Relaxed structures from a DFT study of Zr on Al's site next to interstitial H in Al2O3 (R-3c)

They can include metastable forms, forms that only their symmetry keeps from distorting, and reference structures, such as a clean host or a free molecule. Many lattices were held, and may come from another functional. Learned potentials proposed many of the starting structures, and made any amorphous part.

A supercell with the defect (31 Al, 1 H, 48 O and 1 Zr atoms), relaxed in r2SCAN:
81
Lattice="4.7596 8.2438 0 9.5191 0 0 4.7596 -2.7479 -8.6642" pbc="T T T"
Al 9.518 -0.004 -8.412
Al 14.274 0.003 -8.412
Al 11.898 4.122 -8.423
Al 16.662 4.124 -8.412
O 5.693 -1.363 -7.584
O 10.44 -1.37 -7.559
O 7.865 -0.105 -7.582
O 12.63 -0.113 -7.558
O 10.231 1.492 -7.583
O 15.013 1.486 -7.582
O 8.056 2.743 -7.583
O 12.822 2.75 -7.594
O 10.247 4.008 -7.593
O 15.01 3.994 -7.583
O 12.624 5.61 -7.594
O 17.383 5.607 -7.559
Al 11.892 1.376 -6.766
Al 9.522 5.5 -6.766
Al 14.28 5.491 -6.766
Al 7.139 1.374 -6.739
Al 7.137 -1.374 -6.272
Al 9.52 2.746 -6.272
Al 14.279 2.75 -6.272
Al 11.899 -1.374 -6.116
O 4.136 -1.48 -5.455
O 11.111 0.198 -5.456
O 15.691 5.402 -5.455
O 8.778 -1.492 -5.444
O 6.425 0.115 -5.417
O 8.587 1.385 -5.417
O 13.358 1.387 -5.443
O 6.406 2.621 -5.417
O 11.17 2.662 -5.429
O 8.801 4.226 -5.444
O 13.527 4.22 -5.429
O 11.001 5.483 -5.428
Al 4.789 0.037 -4.586
Al 9.471 0.008 -4.586
Al 7.156 4.077 -4.586
Al 11.899 4.122 -4.578
H 11.901 -1.371 -4.336
Al 7.138 1.374 -4.091
Al 11.889 1.444 -4.141
Al 9.584 5.469 -4.142
Al 14.223 5.453 -4.141
O 12.638 2.888 -3.262
O 10.458 4.099 -3.263
O 12.598 5.382 -3.262
O 8.006 0.024 -3.233
O 3.422 0.231 -3.245
O 10.253 1.239 -3.243
O 5.534 1.299 -3.234
O 7.875 2.802 -3.234
O 5.699 4.139 -3.242
O 8.006 5.164 -3.246
O 10.224 6.99 -3.243
O 14.747 6.973 -3.247
Zr 7.139 6.869 -2.609
Al 9.532 2.741 -2.403
Al 4.758 2.763 -2.403
Al 11.886 6.862 -2.403
Al 9.433 0.026 -1.896
Al 4.823 0.062 -1.896
Al 7.16 4.035 -1.895
Al 11.899 4.122 -1.935
O 6.43 -0.106 -1.055
O 4.035 1.506 -1.063
O 8.775 1.5 -1.056
O 6.213 2.728 -1.055
O 10.98 2.749 -1.092
O 4.029 4.012 -1.092
O 8.805 3.996 -1.063
O 11.169 5.604 -1.093
O 13.337 6.864 -1.063
O 1.581 -0.079 -1.039
O 6.416 5.53 -1.039
O 8.662 6.914 -1.04
Al 2.373 1.388 -0.236
Al 7.139 1.374 -0.164
Al 4.75 5.483 -0.236
Al 9.534 5.495 -0.236

A supercell with the defect (31 Al, 1 H, 48 O and 1 Zr atoms), relaxed in HSE06:
81
Lattice="4.7596 8.2438 0 9.5191 0 0 4.7596 -2.7479 -8.6642" pbc="T T T"
Al 9.517 -0.005 -8.411
Al 14.274 0.004 -8.411
Al 11.898 4.122 -8.419
Al 16.662 4.124 -8.411
O 5.693 -1.363 -7.584
O 10.439 -1.37 -7.56
O 7.864 -0.105 -7.582
O 12.63 -0.113 -7.559
O 10.231 1.492 -7.584
O 15.013 1.486 -7.583
O 8.056 2.743 -7.583
O 12.822 2.75 -7.594
O 10.247 4.008 -7.594
O 15.01 3.995 -7.584
O 12.624 5.61 -7.594
O 17.382 5.607 -7.559
Al 11.893 1.375 -6.767
Al 9.522 5.5 -6.767
Al 14.28 5.492 -6.767
Al 7.139 1.374 -6.74
Al 7.136 -1.373 -6.27
Al 9.52 2.746 -6.27
Al 14.28 2.75 -6.271
Al 11.899 -1.374 -6.115
O 4.134 -1.481 -5.455
O 11.113 0.197 -5.456
O 15.691 5.404 -5.454
O 8.778 -1.492 -5.443
O 6.424 0.115 -5.417
O 8.587 1.384 -5.417
O 13.358 1.387 -5.443
O 6.407 2.622 -5.417
O 11.17 2.661 -5.429
O 8.801 4.226 -5.444
O 13.528 4.22 -5.429
O 10.999 5.483 -5.428
Al 4.788 0.036 -4.586
Al 9.473 0.007 -4.587
Al 7.156 4.079 -4.586
Al 11.899 4.122 -4.58
H 2.381 -1.373 -4.328
Al 7.138 1.374 -4.089
Al 11.89 1.443 -4.14
Al 9.583 5.469 -4.141
Al 14.224 5.454 -4.14
O 12.638 2.888 -3.262
O 10.458 4.099 -3.263
O 12.599 5.381 -3.262
O 8.007 0.023 -3.233
O 3.42 0.226 -3.244
O 10.252 1.24 -3.243
O 5.533 1.298 -3.234
O 7.874 2.803 -3.234
O 5.698 4.138 -3.243
O 8.003 5.168 -3.245
O 10.224 6.99 -3.244
O 14.752 6.974 -3.246
Zr 7.139 6.869 -2.603
Al 9.532 2.742 -2.405
Al 4.758 2.763 -2.405
Al 11.886 6.862 -2.405
Al 9.432 0.026 -1.895
Al 4.825 0.063 -1.895
Al 7.16 4.034 -1.894
Al 11.899 4.122 -1.934
O 6.431 -0.107 -1.056
O 4.035 1.506 -1.063
O 8.775 1.5 -1.056
O 6.213 2.727 -1.056
O 10.98 2.749 -1.092
O 4.029 4.011 -1.093
O 8.806 3.996 -1.063
O 11.169 5.605 -1.093
O 13.337 6.864 -1.063
O 1.583 -0.081 -1.043
O 6.416 5.532 -1.043
O 8.659 6.913 -1.044
Al 2.372 1.388 -0.237
Al 7.139 1.374 -0.165
Al 4.75 5.483 -0.237
Al 9.535 5.496 -0.237

A supercell with the defect (31 Al, 1 H, 48 O and 1 Zr atoms), relaxed in PBEsol:
81
Lattice="4.7596 8.2438 0 9.5191 0 0 4.7596 -2.7479 -8.6642" pbc="T T T"
Al 9.518 -0.004 -8.41
Al 14.275 0.003 -8.41
Al 11.898 4.122 -8.423
Al 16.662 4.124 -8.41
O 5.694 -1.363 -7.585
O 10.441 -1.37 -7.558
O 7.864 -0.106 -7.582
O 12.629 -0.115 -7.557
O 10.23 1.494 -7.585
O 15.012 1.487 -7.582
O 8.057 2.743 -7.583
O 12.824 2.75 -7.595
O 10.247 4.006 -7.594
O 15.009 3.993 -7.584
O 12.623 5.611 -7.595
O 17.381 5.609 -7.557
Al 11.892 1.377 -6.769
Al 9.524 5.5 -6.769
Al 14.279 5.49 -6.768
Al 7.139 1.374 -6.741
Al 7.137 -1.373 -6.27
Al 9.519 2.747 -6.27
Al 14.279 2.749 -6.27
Al 11.899 -1.374 -6.121
O 4.139 -1.479 -5.458
O 11.108 0.2 -5.459
O 15.691 5.399 -5.457
O 8.781 -1.495 -5.442
O 6.426 0.115 -5.417
O 8.586 1.386 -5.416
O 13.354 1.385 -5.442
O 6.406 2.62 -5.417
O 11.17 2.661 -5.431
O 8.801 4.23 -5.443
O 13.528 4.22 -5.431
O 11 5.483 -5.43
Al 4.787 0.037 -4.586
Al 9.472 0.007 -4.587
Al 7.157 4.079 -4.586
Al 11.899 4.122 -4.581
H 11.902 -1.369 -4.338
Al 7.138 1.374 -4.091
Al 11.886 1.44 -4.139
Al 9.582 5.474 -4.14
Al 14.228 5.452 -4.139
O 12.636 2.887 -3.262
O 10.458 4.1 -3.263
O 12.6 5.381 -3.262
O 8.01 0.023 -3.234
O 3.418 0.228 -3.238
O 10.251 1.237 -3.242
O 5.532 1.296 -3.234
O 7.873 2.805 -3.234
O 5.701 4.138 -3.242
O 8.005 5.169 -3.239
O 10.223 6.993 -3.242
O 14.751 6.972 -3.241
Zr 7.138 6.869 -2.602
Al 9.531 2.743 -2.406
Al 4.757 2.761 -2.405
Al 11.887 6.862 -2.405
Al 9.436 0.026 -1.894
Al 4.822 0.059 -1.893
Al 7.158 4.037 -1.893
Al 11.899 4.122 -1.933
O 6.433 -0.108 -1.057
O 4.035 1.506 -1.063
O 8.775 1.502 -1.056
O 6.211 2.726 -1.056
O 10.979 2.749 -1.092
O 4.03 4.01 -1.093
O 8.806 3.995 -1.063
O 11.169 5.606 -1.093
O 13.337 6.864 -1.063
O 1.582 -0.083 -1.04
O 6.418 5.532 -1.04
O 8.658 6.915 -1.041
Al 2.373 1.388 -0.238
Al 7.139 1.374 -0.168
Al 4.75 5.484 -0.238
Al 9.534 5.495 -0.238

A supercell with the defect (31 Al, 1 H, 48 O and 1 Zr atoms), relaxed in RPBE:
81
Lattice="4.7596 8.2438 0 9.5191 0 0 4.7596 -2.7479 -8.6642" pbc="T T T"
Al 9.517 -0.005 -8.409
Al 14.275 0.003 -8.41
Al 11.898 4.122 -8.425
Al 16.662 4.124 -8.409
O 5.69 -1.363 -7.585
O 10.438 -1.369 -7.557
O 7.866 -0.102 -7.582
O 12.632 -0.112 -7.556
O 10.232 1.49 -7.585
O 15.014 1.483 -7.582
O 8.053 2.743 -7.583
O 12.82 2.75 -7.595
O 10.249 4.01 -7.594
O 15.012 3.996 -7.584
O 12.625 5.608 -7.595
O 17.383 5.605 -7.556
Al 11.892 1.377 -6.77
Al 9.523 5.5 -6.77
Al 14.279 5.49 -6.769
Al 7.139 1.374 -6.741
Al 7.137 -1.373 -6.271
Al 9.519 2.747 -6.27
Al 14.28 2.749 -6.271
Al 11.899 -1.374 -6.113
O 4.138 -1.475 -5.457
O 11.106 0.197 -5.458
O 15.694 5.398 -5.456
O 8.779 -1.491 -5.443
O 6.424 0.112 -5.417
O 8.59 1.387 -5.416
O 13.359 1.385 -5.443
O 6.404 2.623 -5.417
O 11.168 2.665 -5.431
O 8.799 4.226 -5.444
O 13.526 4.216 -5.431
O 11.004 5.484 -5.431
Al 4.788 0.038 -4.586
Al 9.471 0.006 -4.587
Al 7.158 4.078 -4.586
Al 11.899 4.122 -4.581
H 11.902 -1.369 -4.339
Al 7.138 1.374 -4.092
Al 11.885 1.442 -4.141
Al 14.226 5.45 -4.141
Al 9.585 5.474 -4.141
O 12.639 2.885 -3.263
O 10.455 4.099 -3.263
O 12.6 5.384 -3.262
O 8.005 0.023 -3.234
O 3.416 0.233 -3.238
O 10.254 1.24 -3.242
O 5.534 1.301 -3.234
O 7.876 2.801 -3.234
O 5.698 4.14 -3.241
O 8.011 5.168 -3.239
O 10.224 6.989 -3.242
O 14.748 6.967 -3.241
Zr 7.139 6.869 -2.609
Al 9.532 2.742 -2.405
Al 4.757 2.762 -2.405
Al 11.886 6.862 -2.405
Al 9.435 0.026 -1.893
Al 4.823 0.06 -1.892
Al 7.159 4.036 -1.892
Al 11.899 4.122 -1.933
O 6.432 -0.104 -1.056
O 4.033 1.503 -1.062
O 8.772 1.499 -1.055
O 6.215 2.725 -1.055
O 10.983 2.749 -1.093
O 4.027 4.014 -1.093
O 8.805 3.998 -1.062
O 11.167 5.602 -1.093
O 13.341 6.863 -1.062
O 1.579 -0.079 -1.04
O 6.417 5.528 -1.04
O 8.663 6.915 -1.041
Al 2.373 1.387 -0.239
Al 7.139 1.374 -0.165
Al 4.75 5.484 -0.239
Al 9.534 5.495 -0.239
